Relaxed structures: I41/amd Sn(110) on Immm V3B4(110)

8 cells of Sn(110) on 4 of V3B4(110), with [1-10] along [1-10]; the film is strained by +3.2% and +2.6% in the plane and −1.8% along its normal. The learned potential PET-MAD placed the film on the substrate, for up to three pairs of terminations. DFT then relaxed up to 6 Å on each side of the interface, with the rest of the substrate held and the rest of the film rigid, and the same atoms of each slab alone.

The interface (B80Sn48V60), relaxed in r2SCAN+rVV10:
188
Lattice="-8.4701 0 0 0 -13.1481 0 0 0 34.56" pbc="T T F"
B -4.446 -12.322 6.552
B -0.211 -12.322 6.552
B -6.564 -7.4 6.554
B -2.329 -7.4 6.554
B -6.564 -5.748 6.552
B -2.329 -5.748 6.552
B -4.446 -0.826 6.554
B -0.211 -0.826 6.554
V -4.518 -6.574 6.687
V -0.283 -6.574 6.687
V -6.636 0 6.687
V -2.401 0 6.687
B -5.527 -11.324 7.433
B -1.292 -11.324 7.433
B -7.646 -8.397 7.435
B -3.411 -8.397 7.435
B -7.645 -4.75 7.433
B -3.41 -4.75 7.433
B -5.528 -1.823 7.435
B -1.293 -1.823 7.435
V -7.65 -10.702 7.614
V -3.415 -10.702 7.614
V -5.533 -9.019 7.614
V -1.298 -9.019 7.614
V -5.533 -4.128 7.614
V -1.298 -4.128 7.614
V -7.651 -2.445 7.614
V -3.416 -2.445 7.614
B -6.519 -12.277 8.636
B -2.284 -12.277 8.636
B -4.402 -7.445 8.637
B -0.167 -7.445 8.637
B -4.402 -5.703 8.636
B -0.167 -5.703 8.636
B -6.52 -0.871 8.637
B -2.285 -0.871 8.637
V -6.538 -6.576 8.681
V -2.303 -6.576 8.681
V -4.42 -0.002 8.681
V -0.185 -0.002 8.681
B -7.566 -11.352 9.685
B -3.331 -11.352 9.685
V -5.445 -10.675 9.674
V -1.21 -10.675 9.674
V -7.562 -9.047 9.674
V -3.327 -9.047 9.674
B -5.448 -8.37 9.686
B -1.213 -8.37 9.686
B -5.449 -4.778 9.685
B -1.214 -4.778 9.685
V -7.562 -4.101 9.674
V -3.327 -4.101 9.674
V -5.444 -2.473 9.674
V -1.209 -2.473 9.674
B -7.566 -1.796 9.686
B -3.331 -1.796 9.686
B -4.361 -12.287 10.748
B -0.126 -12.287 10.748
B -6.478 -7.435 10.749
B -2.243 -7.435 10.749
B -6.479 -5.713 10.748
B -2.244 -5.713 10.748
B -4.361 -0.861 10.749
B -0.126 -0.861 10.749
V -4.359 -6.574 10.757
V -0.124 -6.574 10.757
V -6.477 0 10.757
V -2.242 0 10.757
B -5.401 -11.352 11.8
B -1.164 -11.35 11.802
V -7.515 -10.684 11.798
V -3.277 -10.684 11.798
V -5.398 -9.041 11.797
V -1.161 -9.04 11.795
B -7.518 -8.374 11.799
B -3.282 -8.373 11.795
B -7.517 -4.773 11.8
B -3.281 -4.772 11.796
V -5.397 -4.106 11.795
V -1.162 -4.108 11.797
V -7.514 -2.464 11.804
V -3.276 -2.463 11.805
B -5.399 -1.797 11.803
B -1.162 -1.798 11.806
B -6.436 -12.282 12.872
B -2.2 -12.283 12.868
B -4.317 -7.439 12.859
B -0.084 -7.439 12.862
V -6.434 -6.573 12.859
V -2.198 -6.57 12.866
B -4.316 -5.706 12.859
B -0.084 -5.708 12.864
B -6.435 -0.865 12.873
B -2.2 -0.866 12.872
V -4.317 0.001 12.876
V -0.08 -0.003 12.878
B -7.484 -11.356 13.935
B -3.245 -11.353 13.932
V -5.35 -10.665 13.909
V -1.12 -10.675 13.916
V -7.473 -9.045 13.915
V -3.232 -9.05 13.898
B -5.366 -8.362 13.919
B -1.131 -8.364 13.919
B -5.367 -4.78 13.909
B -1.127 -4.782 13.929
V -7.474 -4.101 13.911
V -3.23 -4.091 13.907
V -5.347 -2.477 13.922
V -1.114 -2.475 13.934
B -7.478 -1.793 13.939
B -3.242 -1.79 13.946
V -2.146 -13.139 14.92
V -4.27 -6.572 14.903
V -0.035 -6.574 14.909
V -6.382 0 14.932
B -6.388 -7.426 15.035
B -2.147 -7.427 15.049
B -6.384 -5.71 15.034
B -4.268 -12.284 15.053
B -0.04 -12.282 15.061
B -2.146 -5.723 15.055
B -0.03 -0.858 15.06
B -4.266 -0.849 15.065
B -5.345 -11.315 15.969
B -1.105 -11.312 16.037
V -3.182 -10.669 16.042
V -7.419 -10.649 16.031
V -1.073 -9.054 16.009
V -5.3 -9.028 16.005
B -7.453 -8.374 16.002
B -3.217 -8.404 15.958
B -7.426 -4.734 16.013
B -3.214 -4.748 15.972
V -5.294 -4.103 15.988
V -1.063 -4.114 16.034
B -5.33 -1.813 15.998
B -1.1 -1.824 16.021
V -7.398 -2.474 16.054
V -3.189 -2.459 16.067
Sn -2.787 -13.125 17.599
Sn -7.489 -12.979 17.583
Sn -5.181 -6.617 17.562
Sn -0.101 -6.289 17.714
Sn -5.011 -10.832 18.288
Sn -2.76 -8.637 18.302
Sn -3.02 -4.442 18.318
Sn -5.374 -2.497 18.317
Sn -7.981 -9.271 18.353
Sn -0.485 -2.625 18.35
Sn -5.6 -0.076 20.074
Sn -5.934 -5.396 20.244
Sn -5.85 -8.612 20.325
Sn -1.634 -0.673 20.276
Sn -1.612 -10.67 20.383
Sn -1.028 -5.473 20.597
Sn -7.702 -10.384 22.131
Sn -7.712 -3.588 22.147
Sn -3.458 -2.322 22.114
Sn -7.742 -0.571 22.086
Sn -3.654 -12.166 22.16
Sn -3.511 -8.882 22.221
Sn -3.633 -5.632 22.16
Sn -7.828 -7.298 22.27
Sn -1.212 -12.354 24.176
Sn -5.447 -10.711 24.176
Sn -1.212 -9.067 24.176
Sn -5.447 -7.424 24.176
Sn -1.212 -5.78 24.176
Sn -5.447 -4.137 24.176
Sn -1.212 -2.493 24.176
Sn -5.447 -0.85 24.176
Sn -7.552 -12.018 26.298
Sn -3.317 -10.374 26.298
Sn -7.552 -8.731 26.298
Sn -3.317 -7.088 26.298
Sn -7.552 -5.444 26.298
Sn -3.317 -3.8 26.298
Sn -7.552 -2.157 26.298
Sn -3.317 -0.513 26.298
Sn -5.234 -12.157 28.14
Sn -0.999 -10.514 28.14
Sn -5.234 -8.87 28.14
Sn -0.999 -7.226 28.14
Sn -5.234 -5.583 28.14
Sn -0.999 -3.939 28.14
Sn -5.234 -2.296 28.14
Sn -0.999 -0.652 28.14

The strained slab of I41/amd Sn(110) alone (Sn48), relaxed in r2SCAN+rVV10:
48
Lattice="-8.4701 0 0 0 -13.1481 0 0 0 23.04" pbc="T T F"
Sn -8.08 -12.354 6.395
Sn -3.843 -10.71 6.394
Sn -8.079 -9.067 6.396
Sn -3.844 -7.423 6.394
Sn -8.078 -5.78 6.397
Sn -3.844 -4.136 6.394
Sn -8.079 -2.493 6.394
Sn -3.844 -0.849 6.397
Sn -5.728 -12.442 8.248
Sn -1.494 -10.802 8.249
Sn -5.727 -9.156 8.247
Sn -1.494 -7.514 8.249
Sn -5.726 -5.869 8.249
Sn -1.493 -4.227 8.248
Sn -5.729 -2.583 8.248
Sn -1.492 -0.94 8.249
Sn -3.667 -12.15 10.557
Sn -7.903 -10.508 10.558
Sn -3.667 -8.863 10.557
Sn -7.903 -7.221 10.558
Sn -3.668 -5.576 10.558
Sn -7.902 -3.934 10.557
Sn -3.668 -2.289 10.558
Sn -7.902 -0.647 10.558
Sn -1.308 -12.329 12.517
Sn -5.543 -10.686 12.517
Sn -1.308 -9.043 12.517
Sn -5.543 -7.399 12.517
Sn -1.308 -5.755 12.517
Sn -5.543 -4.112 12.517
Sn -1.308 -2.468 12.517
Sn -5.543 -0.825 12.517
Sn -7.647 -11.993 14.638
Sn -3.412 -10.35 14.638
Sn -7.647 -8.706 14.638
Sn -3.412 -7.063 14.638
Sn -7.647 -5.419 14.638
Sn -3.412 -3.776 14.638
Sn -7.647 -2.132 14.638
Sn -3.412 -0.489 14.638
Sn -5.33 -12.132 16.481
Sn -1.095 -10.489 16.481
Sn -5.33 -8.845 16.481
Sn -1.095 -7.202 16.481
Sn -5.33 -5.558 16.481
Sn -1.095 -3.915 16.481
Sn -5.33 -2.271 16.481
Sn -1.095 -0.628 16.481

The interface (B80Sn48V60), relaxed in r2SCAN+rVV10:
188
Lattice="-8.4701 0 0 0 -13.1481 0 0 0 34.56" pbc="T T F"
B -5.478 -11.287 6.681
B -1.243 -11.287 6.681
B -7.595 -8.43 6.679
B -3.36 -8.43 6.679
B -7.595 -4.713 6.681
B -3.36 -4.713 6.681
B -5.477 -1.856 6.679
B -1.242 -1.856 6.679
V -7.647 -10.637 6.764
V -3.412 -10.637 6.764
V -5.531 -9.08 6.763
V -1.296 -9.08 6.763
V -5.53 -4.063 6.764
V -1.295 -4.063 6.764
V -7.648 -2.506 6.763
V -3.413 -2.506 6.763
B -6.546 -12.294 7.57
B -2.311 -12.294 7.57
B -4.43 -7.426 7.573
B -0.195 -7.426 7.573
B -4.429 -5.72 7.57
B -0.194 -5.72 7.57
B -6.547 -0.853 7.573
B -2.312 -0.853 7.573
V -6.562 -6.574 7.763
V -2.327 -6.574 7.763
V -4.445 0 7.763
V -0.21 0 7.763
B -7.554 -11.378 8.774
B -3.318 -11.378 8.774
V -5.451 -10.668 8.797
V -1.216 -10.668 8.797
V -7.569 -9.054 8.795
V -3.334 -9.054 8.795
B -5.437 -8.344 8.773
B -1.202 -8.344 8.773
B -5.436 -4.804 8.774
B -1.201 -4.804 8.774
V -7.568 -4.094 8.797
V -3.333 -4.094 8.797
V -5.451 -2.48 8.795
V -1.216 -2.48 8.795
B -7.554 -1.77 8.773
B -3.319 -1.77 8.773
B -4.373 -12.289 9.822
B -0.138 -12.289 9.822
B -6.49 -7.433 9.822
B -2.255 -7.433 9.822
V -4.369 -6.574 9.825
V -0.134 -6.574 9.825
B -6.491 -5.715 9.822
B -2.256 -5.715 9.822
B -4.373 -0.859 9.822
B -0.138 -0.859 9.822
V -6.487 0 9.825
V -2.252 0 9.825
B -5.399 -11.352 10.888
B -1.164 -11.352 10.888
V -7.518 -10.677 10.889
V -3.283 -10.677 10.889
V -5.401 -9.045 10.889
V -1.166 -9.045 10.889
B -7.517 -8.37 10.888
B -3.282 -8.37 10.888
B -7.517 -4.778 10.888
B -3.282 -4.778 10.888
V -5.401 -4.103 10.889
V -1.166 -4.103 10.889
V -7.519 -2.471 10.889
V -3.284 -2.471 10.889
B -5.4 -1.796 10.888
B -1.165 -1.796 10.888
V -4.317 -13.146 11.934
V -0.082 -13.147 11.939
B -6.442 -12.285 11.941
B -2.205 -12.284 11.943
B -4.322 -7.438 11.942
B -0.087 -7.438 11.943
V -6.435 -6.574 11.936
V -2.2 -6.578 11.935
B -4.322 -5.713 11.939
B -0.088 -5.713 11.939
B -6.441 -0.861 11.94
B -2.205 -0.86 11.936
B -7.479 -11.35 13.02
B -3.243 -11.347 13.019
V -5.36 -10.689 13.017
V -1.124 -10.687 13.021
V -7.481 -9.041 13.008
V -3.243 -9.041 13.009
B -5.362 -8.375 13.007
B -1.128 -8.375 13.009
B -5.358 -4.774 13.008
B -1.127 -4.78 13.003
V -7.476 -4.11 13.003
V -3.243 -4.116 13.005
V -5.359 -2.463 13.002
V -1.123 -2.459 13.009
B -7.48 -1.798 13.009
B -3.24 -1.8 13.001
V -2.151 -13.144 14.024
V -4.267 -6.576 14.027
V -0.031 -6.577 14.032
B -4.282 -0.871 14.044
V -6.391 -0.003 14.034
B -4.284 -12.275 14.068
B -0.051 -12.276 14.078
B -6.402 -7.437 14.053
B -2.168 -7.442 14.056
B -6.404 -5.704 14.052
B -2.17 -5.712 14.059
B -0.052 -0.873 14.065
V -7.402 -10.694 15.135
V -3.171 -10.699 15.139
V -5.319 -9.02 15.107
V -1.087 -9.017 15.123
B -7.463 -8.359 15.132
B -3.227 -8.367 15.146
V -5.308 -4.131 15.132
V -1.075 -4.131 15.086
V -7.419 -2.46 15.11
V -3.162 -2.461 15.087
B -7.456 -4.774 15.153
B -3.213 -4.789 15.172
B -5.315 -1.817 15.175
B -1.062 -1.835 15.247
B -5.288 -11.334 15.264
B -1.059 -11.331 15.272
V -6.348 -6.559 16.028
V -2.126 -6.593 16.049
V -8.466 -0.019 16.049
V -4.224 -0.036 16.014
B -2.117 -0.853 16.133
B -6.348 -0.833 16.144
B -2.107 -12.354 16.164
B -6.324 -12.333 16.166
B -4.289 -7.397 16.17
B -0.043 -7.395 16.183
B -4.257 -5.745 16.182
B -0.034 -5.735 16.18
Sn -2.915 -8.887 17.534
Sn -7.017 -8.811 17.479
Sn -4.479 -2.308 17.544
Sn -2.399 -4.358 17.581
Sn -6.881 -4.329 17.552
Sn -3.542 -11.709 18.096
Sn -7.85 -11.485 18.07
Sn -8.101 -1.733 18.079
Sn -5.194 -8.077 19.793
Sn -1.05 -9.4 19.952
Sn -1.276 -6.25 19.997
Sn -5.771 -1.296 20.029
Sn -1.504 -12.545 20.096
Sn -5.725 -11.421 20.104
Sn -5.47 -5.138 20.061
Sn -1.361 -3.047 20.155
Sn -7.25 -9.274 21.905
Sn -3.131 -7.918 21.923
Sn -3.309 -1.414 21.914
Sn -7.469 -6.223 21.963
Sn -3.257 -4.674 21.997
Sn -7.406 -2.934 21.954
Sn -7.572 -12.859 22.133
Sn -3.238 -11.126 22.088
Sn -5.112 -12.998 23.995
Sn -0.877 -11.354 23.995
Sn -5.112 -9.711 23.995
Sn -0.877 -8.067 23.995
Sn -5.112 -6.424 23.995
Sn -0.877 -4.78 23.995
Sn -5.112 -3.137 23.995
Sn -0.877 -1.493 23.995
Sn -2.981 -12.661 26.116
Sn -7.216 -11.018 26.116
Sn -2.981 -9.374 26.116
Sn -7.216 -7.731 26.116
Sn -2.981 -6.087 26.116
Sn -7.216 -4.444 26.116
Sn -2.981 -2.8 26.116
Sn -7.216 -1.157 26.116
Sn -0.664 -12.8 27.959
Sn -4.899 -11.157 27.959
Sn -0.664 -9.513 27.959
Sn -4.899 -7.87 27.959
Sn -0.664 -6.226 27.959
Sn -4.899 -4.583 27.959
Sn -0.664 -2.939 27.959
Sn -4.899 -1.296 27.959
